Relaxed structures from a DFT study of interstitial H in amorphous InGaZnO4

They can include metastable forms and reference structures, such as a clean host or a free molecule. Learned potentials proposed many of the starting structures, and made any amorphous part.

A periodic cell (Ga24HIn24O96Zn24, charge +1), relaxed in r2SCAN:
169
Lattice="12.8387 0 0 0 12.8387 0 0 0 12.8387" pbc="T T T"
O 2.443 6.061 0.099
O 12.632 9.34 0.139
In 12.683 12.496 0.294
O 6.708 3.789 0.425
O 9.84 6.579 0.446
In 6.588 12.213 0.36
O 7.113 10.003 0.542
Zn 3.119 10.533 0.472
Zn 11.381 2.888 0.629
O 9.936 9.728 0.56
In 1.741 2.413 0.693
In 0.835 7.623 0.662
In 8.502 8.211 0.697
Ga 5.273 2.762 0.853
Zn 9.422 11.569 0.92
O 2.753 8.544 0.977
O 5.477 0.984 1.104
O 4.989 6.198 1.078
O 4.792 11.18 1.413
O 1.514 11.604 1.355
Zn 8.401 3.661 1.495
Ga 3.437 5.241 1.572
O 12.743 1.726 1.705
Zn 11.607 9.885 1.725
O 11.24 11.869 1.708
O 1.944 4.029 2.039
Zn 10.887 5.998 1.982
O 7.978 12.287 1.989
O 10.528 4.021 2.093
O 2.68 1.206 2.314
O 12.75 6.664 2.287
Zn 4.267 12.808 2.257
O 4.604 3.665 2.412
In 6.228 9.931 2.487
O 7.626 8.214 2.612
H 0.029 1.843 2.659
Zn 6.09 6.741 2.691
O 7.554 2.372 2.849
O 7.616 5.223 2.809
Ga 3.106 8.147 2.821
Ga 1.742 12.473 2.944
O 2.842 6.311 3.038
O 4.881 8.438 3.164
Ga 8.274 0.751 3.254
O 1.696 9.066 3.507
O 11.335 9.316 3.54
Zn 11.432 12.697 3.45
O 10.116 1.345 3.603
In 3.021 2.815 3.596
In 0.801 5.19 3.554
O 10.09 6.697 3.591
Ga 10.643 3.137 3.704
In 6.292 3.812 3.695
Zn 9.293 8.424 3.741
Zn 12.836 8.112 3.808
O 3.213 11.924 3.971
O 0.421 0.112 4.066
O 12.38 3.533 4.235
Ga 8.777 5.635 4.197
O 5.38 5.711 4.338
O 6.095 10.587 4.434
O 9.366 3.947 4.796
O 2.344 4.346 4.793
O 4.386 1.949 4.883
Ga 3.575 5.766 4.932
Zn 2.267 10.261 4.88
O 8.206 12.686 4.854
O 0.118 6.614 4.991
Zn 5.088 8.979 5.145
O 9.028 9.507 5.252
Zn 4.16 0.044 5.412
O 11.069 12.122 5.406
O 3.437 7.501 5.461
In 11.007 10.042 5.535
Ga 7.07 11.479 5.691
Zn 9.77 0.675 5.757
O 6.692 3.736 5.761
O 8.187 6.314 5.804
O 0.597 10.375 5.955
O 3.7 10.047 6.226
In 0.2 12.425 6.177
In 12.559 3.223 6.301
Ga 8.427 3.309 6.273
In 6.155 6.086 6.402
O 5.835 12.773 6.442
O 10.726 2.323 6.508
O 6.15 8.176 6.544
In 4.804 3.01 6.624
O 4.202 5.027 6.692
Zn 8.048 8.733 6.709
O 0.647 1.489 6.794
Ga 12.804 6.471 6.765
O 2.725 12.686 6.933
O 8.441 1.553 7.041
O 0.754 4.778 7.125
O 11.433 9.005 7.247
In 3.074 8.203 7.33
O 7.421 10.607 7.305
Zn 9.348 6.077 7.371
O 11.258 5.903 7.643
O 0.969 7.763 7.642
Ga 6.838 0.854 7.696
Ga 3.312 11.137 7.676
O 3.127 2.682 7.843
Ga 2.041 1.257 7.947
O 8.744 4.22 7.863
Ga 0.256 9.749 7.856
O 12.473 11.554 8.148
O 6.017 2.433 8.189
In 2.474 4.612 8.269
O 8.884 7.751 8.282
Zn 5.998 9.735 8.281
In 10.029 2.344 8.491
O 2.126 9.935 8.47
O 6.211 5.918 8.57
O 2.991 6.532 8.781
O 4.582 8.54 8.887
Zn 10.506 8.807 8.931
O 4.564 11.202 8.99
O 11.927 3.207 9.136
Ga 11.776 5.04 9.197
O 7.153 0.098 9.318
In 7.013 3.952 9.303
Ga 4.755 6.743 9.357
O 1.315 0.761 9.56
Ga 1.093 7.567 9.582
Ga 11.451 11.858 9.614
O 10.772 0.738 9.7
O 0.552 5.796 9.691
O 12.663 8.984 9.708
O 10.025 10.642 9.791
Zn 5.345 12.658 10.042
O 8.713 2.674 10.106
O 7.135 9.367 10.077
In 8.065 11.291 10.146
In 8.074 7.403 10.175
Zn 3.562 9.813 10.197
O 2.396 3.788 10.277
O 3.962 1.029 10.63
O 10.576 5.318 10.552
In 12.707 1.924 10.673
O 5.451 3.846 10.694
O 7.766 5.389 10.785
Ga 2.41 0.058 10.923
Ga 3.922 2.911 10.871
O 10.075 8.108 10.868
O 4.615 6.528 11.149
O 2.064 8.193 11.057
Zn 0.794 9.938 11.245
O 12.184 11.396 11.304
Zn 9.196 4.221 11.353
O 2.463 11.115 11.376
O 6.121 11.421 11.358
In 9.486 1.272 11.495
In 1.235 5.045 11.553
Zn 10.915 9.775 11.67
Ga 10.871 6.685 11.756
Ga 6.231 9.445 11.791
O 4.429 9.225 11.923
O 8.617 12.341 12.05
O 7.074 7.633 12.103
O 1.341 0.878 12.17
In 6.099 5.472 12.176
O 12.6 6.447 12.206
Ga 3.532 7.582 12.242
O 11.447 1.203 12.259
O 0.206 3.399 12.266
O 3.661 3.072 12.748
O 9.466 2.985 12.782

A periodic cell (Ga24HIn24O96Zn24, charge +1), relaxed in HSE06:
169
Lattice="12.8387 0 0 0 12.8387 0 0 0 12.8387" pbc="T T T"
O 2.452 6.066 0.077
O 12.636 9.324 0.146
In 12.685 12.507 0.288
O 6.701 3.786 0.418
In 6.582 12.216 0.386
O 9.864 6.623 0.457
Zn 3.106 10.538 0.474
Zn 11.387 2.901 0.624
O 9.928 9.747 0.562
O 7.101 10.015 0.559
In 1.745 2.42 0.695
In 0.834 7.613 0.67
In 8.507 8.231 0.699
Ga 5.272 2.757 0.854
Zn 9.428 11.594 0.912
O 2.745 8.536 0.965
O 5.473 0.981 1.114
O 5.001 6.167 1.068
O 4.782 11.179 1.419
O 1.503 11.627 1.362
Zn 8.394 3.644 1.485
Ga 3.436 5.25 1.56
O 12.747 1.752 1.705
Zn 11.602 9.896 1.728
O 11.251 11.88 1.697
O 1.96 4.035 2.028
Zn 10.879 5.998 1.996
O 7.989 12.317 1.976
O 10.527 4.015 2.1
O 2.67 1.222 2.322
O 12.761 6.65 2.287
Zn 4.258 12.808 2.268
O 4.616 3.652 2.414
In 6.205 9.912 2.48
O 7.625 8.211 2.594
H 0.025 1.887 2.653
Zn 6.092 6.726 2.684
O 7.625 5.209 2.827
Ga 3.105 8.142 2.809
O 7.554 2.371 2.852
Ga 1.731 12.496 2.95
O 2.847 6.311 3.023
O 4.876 8.428 3.154
Ga 8.274 0.755 3.259
Zn 11.433 12.703 3.447
In 0.805 5.183 3.549
O 1.709 9.059 3.512
O 11.354 9.306 3.546
O 10.114 1.344 3.61
In 3.036 2.827 3.587
O 10.082 6.676 3.61
Ga 10.643 3.131 3.706
In 6.297 3.812 3.686
Zn 9.275 8.396 3.745
Zn 0.014 8.097 3.819
O 3.201 11.945 3.972
O 0.41 0.106 4.075
O 12.382 3.527 4.231
Ga 8.785 5.603 4.216
O 5.376 5.699 4.33
O 6.1 10.572 4.414
O 9.376 3.919 4.819
O 2.341 4.35 4.767
O 8.198 12.683 4.85
O 4.353 1.958 4.902
Ga 3.576 5.762 4.923
Zn 2.265 10.271 4.881
O 0.121 6.587 4.995
Zn 5.088 8.969 5.146
O 9.043 9.464 5.26
Zn 4.135 0.064 5.435
O 11.058 12.102 5.404
O 3.427 7.488 5.464
In 10.994 10.032 5.524
O 6.678 3.716 5.74
Ga 7.045 11.484 5.675
Zn 9.768 0.669 5.756
O 8.182 6.259 5.82
O 0.611 10.402 5.972
O 3.698 10.034 6.229
In 0.165 12.426 6.183
In 12.58 3.188 6.278
Ga 8.398 3.314 6.283
In 6.146 6.066 6.387
O 5.842 12.787 6.43
O 10.773 2.279 6.538
O 6.153 8.134 6.513
In 4.798 3.009 6.626
O 4.192 5.01 6.666
Zn 8.024 8.73 6.712
O 0.686 1.471 6.773
Ga 12.816 6.439 6.768
O 8.449 1.56 7.035
O 2.766 12.684 6.977
O 0.743 4.739 7.138
In 3.071 8.187 7.325
O 11.434 9.05 7.251
O 7.387 10.591 7.269
Zn 9.345 6.074 7.391
O 0.966 7.747 7.635
Ga 6.847 0.856 7.687
O 11.264 5.91 7.656
Ga 3.314 11.113 7.681
O 3.13 2.683 7.852
O 8.743 4.207 7.868
Ga 0.255 9.769 7.856
Ga 2.053 1.251 7.956
O 6.034 2.441 8.167
O 12.479 11.573 8.166
In 2.476 4.604 8.26
O 8.872 7.75 8.304
Zn 5.994 9.759 8.312
In 10.034 2.346 8.49
O 6.174 5.864 8.537
O 2.125 9.914 8.461
O 3 6.513 8.758
O 4.587 8.521 8.862
Zn 10.492 8.833 8.922
O 4.554 11.18 9.005
O 11.904 3.214 9.182
Ga 11.774 5.046 9.207
O 7.135 0.069 9.294
In 7.004 3.955 9.298
Ga 4.757 6.729 9.338
O 1.314 0.791 9.575
Ga 1.081 7.576 9.567
Ga 11.442 11.867 9.624
O 10.755 0.74 9.704
O 0.548 5.807 9.696
O 12.668 8.996 9.702
O 10.011 10.662 9.799
Zn 5.336 12.643 10.049
O 8.712 2.676 10.098
O 7.148 9.396 10.096
In 8.099 7.437 10.209
Zn 3.544 9.788 10.194
In 8.069 11.32 10.187
O 2.419 3.815 10.274
O 3.954 1.028 10.628
O 10.579 5.342 10.562
In 12.712 1.939 10.684
O 5.46 3.83 10.698
O 7.75 5.415 10.771
Ga 2.402 0.066 10.931
Ga 3.923 2.909 10.872
O 10.091 8.118 10.874
O 2.083 8.199 11.02
O 4.637 6.541 11.137
Zn 0.787 9.94 11.246
Zn 9.188 4.235 11.323
O 12.174 11.402 11.314
O 2.451 11.124 11.377
O 6.135 11.441 11.384
In 9.5 1.297 11.491
In 1.244 5.052 11.541
Zn 10.915 9.783 11.68
Ga 10.887 6.699 11.765
Ga 6.233 9.46 11.801
O 4.435 9.222 11.916
O 8.623 12.381 12.048
O 7.096 7.659 12.108
O 1.341 0.885 12.18
In 6.091 5.456 12.159
O 12.617 6.452 12.201
Ga 3.527 7.585 12.214
O 11.458 1.216 12.25
O 0.232 3.408 12.259
O 3.664 3.057 12.747
O 9.478 3.006 12.764

A periodic cell (Ga24HIn24O96Zn24, charge -1), relaxed in r2SCAN:
169
Lattice="12.8387 0 0 0 12.8387 0 0 0 12.8387" pbc="T T T"
O 2.422 6.094 0.146
O 12.588 9.373 0.176
In 6.625 12.23 0.242
In 12.684 12.595 0.197
O 6.739 3.867 0.377
O 9.762 6.574 0.474
O 7.06 10.007 0.516
Zn 3.095 10.621 0.48
Zn 11.363 2.779 0.604
O 9.901 9.728 0.603
O 5.496 1.078 0.709
Ga 5.256 2.861 0.723
In 0.793 7.676 0.719
In 8.452 8.235 0.727
In 1.653 2.357 0.837
Zn 9.426 11.605 0.885
O 2.73 8.587 0.99
O 4.953 6.281 1.077
O 1.529 11.651 1.29
O 4.782 11.291 1.368
Zn 8.377 3.629 1.517
O 12.629 1.562 1.585
Ga 3.435 5.238 1.578
O 11.229 11.946 1.606
Zn 11.587 10.001 1.769
O 7.965 12.339 1.919
Zn 10.826 6.015 2.004
O 1.922 4.02 2.087
O 10.454 4.054 2.052
Zn 4.574 0.216 2.216
O 4.599 3.736 2.296
O 12.686 6.662 2.309
O 2.776 1.178 2.382
In 6.111 9.966 2.439
O 7.544 8.28 2.636
Zn 6.033 6.729 2.723
Ga 3.025 8.141 2.835
O 7.564 2.381 2.894
O 7.507 5.23 2.874
Ga 1.859 12.398 2.936
Zn 11.764 0.436 3.027
O 2.812 6.299 3.044
Ga 8.28 0.735 3.244
O 4.796 8.476 3.188
H 5.517 0.352 3.531
O 1.552 8.979 3.488
O 10.143 1.41 3.611
In 3.071 2.849 3.596
In 0.786 5.205 3.567
O 9.975 6.811 3.552
O 11.217 9.37 3.578
Ga 10.607 3.223 3.681
Zn 9.221 8.566 3.743
In 6.21 3.744 3.79
Zn 12.67 8.092 3.842
O 3.125 11.629 4.022
O 0.47 12.787 4.046
O 12.32 3.622 4.246
Ga 8.699 5.721 4.201
O 5.323 5.732 4.382
O 6.104 10.577 4.462
O 4.714 2.42 4.743
O 9.357 4.063 4.78
O 2.307 4.34 4.822
Zn 4.829 12.228 4.77
O 8.336 12.59 4.792
Zn 2.15 10.161 4.899
Ga 3.536 5.753 4.984
O 0.006 6.593 5.017
Zn 5.028 8.928 5.152
O 8.877 9.694 5.271
O 3.329 7.49 5.476
In 10.962 10.156 5.572
Zn 9.832 0.719 5.7
Ga 7.394 11.245 5.672
O 11.094 12.176 5.735
O 8.216 6.473 5.829
O 6.771 3.929 5.876
O 0.521 10.281 5.979
O 3.677 9.991 6.228
In 0.28 12.394 6.169
In 12.505 3.261 6.287
Ga 8.507 3.351 6.281
O 5.971 12.575 6.333
In 6.17 6.067 6.423
O 10.616 2.489 6.502
O 6.121 8.173 6.551
In 4.817 3.065 6.664
Zn 8.066 8.625 6.741
O 0.55 1.53 6.797
O 4.155 5.068 6.761
Ga 12.745 6.473 6.796
O 8.404 1.566 6.94
O 2.46 12.599 6.95
O 0.713 4.789 7.151
O 11.362 8.976 7.224
Zn 9.332 6.037 7.405
In 3.035 8.182 7.362
O 7.522 10.518 7.424
Ga 6.827 0.792 7.56
Ga 3.261 11.14 7.616
O 11.23 5.9 7.722
O 0.928 7.733 7.675
O 3.091 2.671 7.8
Ga 1.983 1.252 7.9
O 8.739 4.222 7.917
Ga 0.213 9.716 7.865
O 6.006 2.358 8.167
O 12.524 11.51 8.221
In 2.429 4.59 8.276
O 8.885 7.701 8.317
Zn 5.962 9.699 8.254
In 9.971 2.273 8.495
O 2.119 9.886 8.468
O 6.187 5.903 8.594
O 2.935 6.499 8.845
O 4.558 8.502 8.895
O 4.536 11.189 8.919
Zn 10.523 8.743 8.957
O 7.125 0.079 9.216
O 11.873 3.154 9.155
In 6.973 3.909 9.314
Ga 11.725 4.993 9.254
Ga 4.719 6.71 9.375
O 10.294 0.458 9.487
O 1.303 0.782 9.54
Ga 1.058 7.535 9.616
Ga 11.396 11.828 9.593
O 0.502 5.763 9.749
O 12.619 8.935 9.718
O 10.032 10.52 9.828
In 8.085 11.265 9.95
Zn 5.34 12.655 9.961
O 8.651 2.671 10.114
O 7.125 9.325 10.057
In 8.065 7.382 10.202
Zn 3.522 9.819 10.164
O 2.227 3.676 10.277
O 3.953 1.021 10.551
In 0.14 2.147 10.682
O 5.347 3.855 10.651
O 10.576 5.225 10.662
O 7.746 5.362 10.793
Ga 2.413 0.048 10.875
Ga 3.839 2.88 10.874
O 10.053 8.05 10.902
O 2.018 8.186 11.088
O 4.561 6.526 11.171
Zn 0.741 9.939 11.254
O 2.428 11.113 11.335
O 6.117 11.405 11.261
O 12.144 11.39 11.292
In 9.483 1.204 11.4
Zn 9.135 4.15 11.417
In 1.227 5.087 11.624
Ga 6.209 9.478 11.739
Zn 10.856 9.771 11.697
Ga 10.834 6.645 11.812
O 11.507 1.252 11.902
O 4.407 9.24 11.896
O 8.611 12.282 11.982
O 1.433 0.944 12.139
O 7.048 7.63 12.113
In 6.097 5.557 12.19
O 12.576 6.49 12.25
Ga 3.508 7.617 12.274
O 0.219 3.467 12.378
O 3.569 3.122 12.727
O 9.446 2.848 12.809

A periodic cell (Ga24HIn24O96Zn24, charge -1), relaxed in HSE06:
169
Lattice="12.8387 0 0 0 12.8387 0 0 0 12.8387" pbc="T T T"
O 2.432 6.088 0.118
O 12.592 9.353 0.183
In 12.686 12.604 0.206
In 6.622 12.236 0.271
O 6.735 3.882 0.375
O 9.789 6.617 0.479
O 7.05 10.018 0.533
Zn 3.079 10.626 0.49
Zn 11.368 2.793 0.605
O 9.893 9.746 0.605
O 5.505 1.085 0.712
Ga 5.26 2.865 0.71
In 0.792 7.659 0.719
In 8.458 8.251 0.734
In 1.653 2.362 0.829
Zn 9.431 11.624 0.888
O 2.719 8.57 0.977
O 4.96 6.265 1.063
O 1.522 11.666 1.304
O 4.777 11.287 1.375
Zn 8.371 3.616 1.511
O 12.636 1.573 1.579
Ga 3.436 5.239 1.563
O 11.24 11.949 1.602
Zn 11.585 10.004 1.774
O 7.977 12.366 1.913
Zn 10.819 6.015 2.015
O 1.927 4.021 2.072
O 10.456 4.047 2.062
Zn 4.555 0.222 2.202
O 4.603 3.734 2.284
O 12.697 6.651 2.309
O 2.762 1.191 2.386
In 6.094 9.95 2.439
O 7.545 8.28 2.622
Zn 6.034 6.709 2.715
Ga 3.026 8.129 2.821
O 7.569 2.38 2.901
O 7.507 5.218 2.895
Ga 1.848 12.417 2.947
Zn 11.768 0.446 3.018
O 2.815 6.294 3.026
O 4.791 8.469 3.18
Ga 8.283 0.738 3.254
H 5.51 0.362 3.523
O 1.569 8.97 3.491
O 10.147 1.411 3.619
In 3.083 2.863 3.576
In 0.789 5.197 3.56
O 9.965 6.791 3.565
O 11.235 9.358 3.588
Ga 10.606 3.222 3.69
In 6.207 3.736 3.783
Zn 9.218 8.545 3.75
Zn 12.691 8.081 3.853
O 3.11 11.648 4.03
O 0.459 12.79 4.056
O 12.317 3.626 4.249
Ga 8.7 5.697 4.219
O 5.316 5.715 4.374
O 6.095 10.574 4.445
O 4.706 2.433 4.731
O 9.36 4.044 4.796
O 2.305 4.338 4.793
Zn 4.825 12.231 4.766
O 8.337 12.584 4.791
Zn 2.148 10.165 4.9
Ga 3.536 5.743 4.978
O 0.02 6.57 5.02
Zn 5.02 8.915 5.153
O 8.888 9.675 5.267
O 3.32 7.47 5.483
In 10.948 10.155 5.566
Zn 9.839 0.711 5.706
Ga 7.375 11.246 5.658
O 8.215 6.441 5.842
O 11.093 12.161 5.758
O 6.767 3.915 5.86
O 0.526 10.296 5.99
O 3.67 9.977 6.235
In 0.272 12.392 6.176
In 12.516 3.24 6.272
Ga 8.491 3.348 6.29
O 5.981 12.59 6.322
In 6.164 6.04 6.407
O 10.639 2.478 6.524
O 6.114 8.125 6.519
In 4.819 3.048 6.653
O 4.146 5.035 6.734
Zn 8.038 8.614 6.733
O 0.565 1.522 6.788
Ga 12.764 6.439 6.797
O 8.416 1.565 6.942
O 2.449 12.582 6.982
O 0.713 4.754 7.163
O 11.355 9.019 7.232
Zn 9.333 6.038 7.424
In 3.029 8.169 7.359
O 7.482 10.49 7.377
Ga 6.84 0.788 7.559
Ga 3.247 11.118 7.623
O 11.24 5.894 7.72
O 0.92 7.721 7.672
O 3.099 2.657 7.788
Ga 1.984 1.248 7.904
O 8.733 4.214 7.917
Ga 0.204 9.731 7.867
O 6.021 2.36 8.145
O 12.529 11.523 8.245
In 2.451 4.578 8.251
O 8.872 7.702 8.335
Zn 5.954 9.724 8.276
In 9.975 2.282 8.496
O 2.112 9.862 8.464
O 6.147 5.846 8.559
O 2.947 6.484 8.814
O 4.564 8.49 8.874
Zn 10.499 8.78 8.949
O 4.516 11.178 8.93
O 7.113 0.043 9.201
O 11.853 3.163 9.197
In 6.964 3.912 9.307
Ga 11.729 5.002 9.26
Ga 4.722 6.701 9.354
O 10.321 0.492 9.51
O 1.305 0.817 9.555
Ga 1.044 7.547 9.603
Ga 11.39 11.837 9.606
O 12.62 8.949 9.718
O 0.496 5.78 9.754
O 10.012 10.55 9.841
In 8.08 11.292 10.035
Zn 5.331 12.641 9.969
O 8.649 2.677 10.106
O 7.135 9.351 10.084
In 8.092 7.417 10.234
Zn 3.505 9.797 10.165
O 2.272 3.716 10.26
O 3.947 1.021 10.554
In 0.11 2.133 10.691
O 5.374 3.83 10.67
O 10.572 5.26 10.657
O 7.734 5.394 10.773
Ga 2.405 0.058 10.882
Ga 3.848 2.882 10.871
O 10.069 8.067 10.909
O 2.036 8.189 11.053
O 4.585 6.537 11.154
Zn 0.737 9.946 11.253
O 2.421 11.123 11.336
O 6.129 11.421 11.292
O 12.136 11.398 11.307
In 9.49 1.236 11.404
Zn 9.131 4.173 11.384
In 1.241 5.085 11.601
Zn 10.864 9.779 11.709
Ga 10.853 6.662 11.816
Ga 6.207 9.485 11.758
O 11.501 1.254 11.923
O 4.41 9.233 11.893
O 8.608 12.327 11.992
O 1.423 0.944 12.146
O 7.068 7.646 12.125
In 6.1 5.559 12.176
O 12.592 6.481 12.248
Ga 3.504 7.612 12.249
O 0.24 3.467 12.353
O 3.572 3.108 12.722
O 9.455 2.88 12.788

A periodic cell (Ga24HIn24O96Zn24, charge -1), relaxed in r2SCAN:
169
Lattice="12.8387 0 0 0 12.8387 0 0 0 12.8387" pbc="T T T"
O 2.442 6.102 0.147
O 12.589 9.384 0.17
In 6.578 12.148 0.169
In 12.652 12.612 0.183
O 6.744 3.803 0.432
O 7.027 9.918 0.436
O 9.825 6.611 0.471
Zn 3.065 10.616 0.494
Zn 11.401 2.789 0.606
O 9.873 9.786 0.63
In 0.809 7.698 0.7
In 8.461 8.241 0.66
O 5.512 0.993 0.816
In 1.687 2.357 0.825
Ga 5.29 2.773 0.815
O 2.75 8.594 0.952
O 5.007 6.174 1.103
Zn 9.344 11.663 1.076
O 1.49 11.651 1.301
O 4.762 11.23 1.351
Zn 8.449 3.528 1.496
O 12.675 1.558 1.563
Ga 3.451 5.23 1.58
O 11.202 11.982 1.619
Zn 11.586 10.037 1.742
Zn 10.877 6.018 1.995
O 1.973 4.03 2.089
O 10.521 4.053 2.054
O 7.645 11.982 2.068
Zn 4.495 0.068 2.28
O 12.745 6.694 2.303
O 2.771 1.174 2.36
O 4.641 3.623 2.43
In 6.261 10.054 2.464
O 7.63 8.283 2.602
Zn 6.1 6.821 2.68
O 7.64 5.279 2.784
Ga 3.11 8.186 2.794
O 7.519 2.302 2.869
Ga 1.805 12.433 2.929
Zn 11.759 0.478 3.009
O 2.868 6.341 3.029
O 4.882 8.5 3.116
Ga 7.347 0.514 3.298
H 5.679 0.355 3.52
O 1.67 9.056 3.489
In 3.038 2.813 3.632
In 0.859 5.269 3.586
O 10.099 6.798 3.59
O 11.294 9.397 3.554
O 10.339 1.492 3.744
Ga 10.699 3.26 3.707
In 6.349 3.874 3.662
Zn 9.302 8.547 3.69
Zn 12.772 8.166 3.815
O 3.187 11.812 4.01
O 0.437 12.771 4.067
Ga 8.775 5.74 4.173
O 12.394 3.737 4.289
O 5.426 5.775 4.327
O 6.145 10.48 4.508
O 9.366 4.068 4.758
O 2.406 4.389 4.81
O 8.141 12.623 4.788
Ga 3.631 5.792 4.927
Zn 2.219 10.264 4.886
O 4.265 1.936 5.02
O 0.144 6.694 5.019
Zn 5.053 8.95 5.128
O 8.971 9.572 5.265
Zn 4.202 12.823 5.354
Zn 9.744 0.727 5.468
O 3.449 7.519 5.455
In 10.96 10.132 5.561
O 6.715 3.771 5.735
Ga 7.141 11.381 5.738
O 8.202 6.422 5.802
O 10.962 12.151 5.829
O 0.579 10.366 5.989
Ga 8.495 3.327 6.224
O 3.672 9.994 6.245
In 0.135 12.427 6.171
In 12.523 3.244 6.306
In 6.193 6.078 6.428
O 5.853 12.676 6.431
O 10.642 2.511 6.519
In 4.784 3.085 6.633
O 6.157 8.191 6.58
O 4.263 5.1 6.696
Zn 8.106 8.617 6.678
O 0.643 1.507 6.75
Ga 12.776 6.476 6.774
O 8.418 1.56 6.905
O 2.747 12.676 6.909
O 0.743 4.788 7.12
O 11.422 8.991 7.23
In 3.02 8.159 7.335
Zn 9.357 6.021 7.365
O 7.475 10.565 7.433
Ga 6.829 0.892 7.587
O 11.259 5.893 7.691
O 0.952 7.725 7.692
Ga 3.278 11.116 7.657
O 8.677 4.234 7.845
Ga 2.061 1.251 7.875
O 3.106 2.722 7.868
Ga 0.232 9.754 7.864
O 6 2.441 8.156
Zn 5.927 9.54 8.181
O 12.536 11.548 8.238
O 8.929 7.695 8.272
In 2.356 4.568 8.374
In 9.982 2.24 8.458
O 2.099 9.912 8.477
O 6.245 5.949 8.624
O 2.968 6.444 8.814
O 4.487 8.462 8.882
Zn 10.549 8.729 8.953
O 4.545 11.151 8.956
O 11.914 3.146 9.142
O 7.144 0.136 9.215
Ga 11.749 4.982 9.226
In 7.002 3.916 9.316
Ga 4.723 6.683 9.381
O 10.266 0.451 9.484
O 1.374 0.765 9.506
Ga 1.032 7.535 9.621
In 7.992 11.141 9.582
Ga 11.355 11.828 9.579
O 0.547 5.729 9.726
O 12.608 8.938 9.717
O 9.97 10.53 9.771
O 7.082 9.205 9.937
Zn 5.364 12.63 9.953
O 8.701 2.683 10.084
In 8.06 7.302 10.132
Zn 3.502 9.807 10.168
O 2.233 3.631 10.36
O 4.002 0.997 10.611
O 10.594 5.285 10.611
In 0.188 2.142 10.672
O 5.369 3.851 10.662
O 7.777 5.307 10.804
Ga 2.439 0.032 10.877
Ga 3.879 2.863 10.925
O 10.024 8.085 10.898
O 2.018 8.175 11.063
O 6.236 11.332 11.144
O 4.566 6.486 11.177
Zn 0.691 9.948 11.261
O 12.073 11.381 11.285
In 9.479 1.191 11.398
Zn 9.217 4.15 11.385
O 2.402 11.099 11.351
In 1.23 5.092 11.648
Ga 6.232 9.403 11.658
Zn 10.742 9.845 11.705
Ga 10.852 6.694 11.787
O 4.427 9.213 11.834
O 11.528 1.26 11.862
O 1.444 0.939 12.12
O 7.067 7.564 12.054
In 6.11 5.484 12.193
O 12.602 6.529 12.198
Ga 3.506 7.616 12.225
O 8.589 12.448 12.274
O 0.234 3.469 12.389
O 9.506 2.875 12.783
O 3.631 3.111 12.787
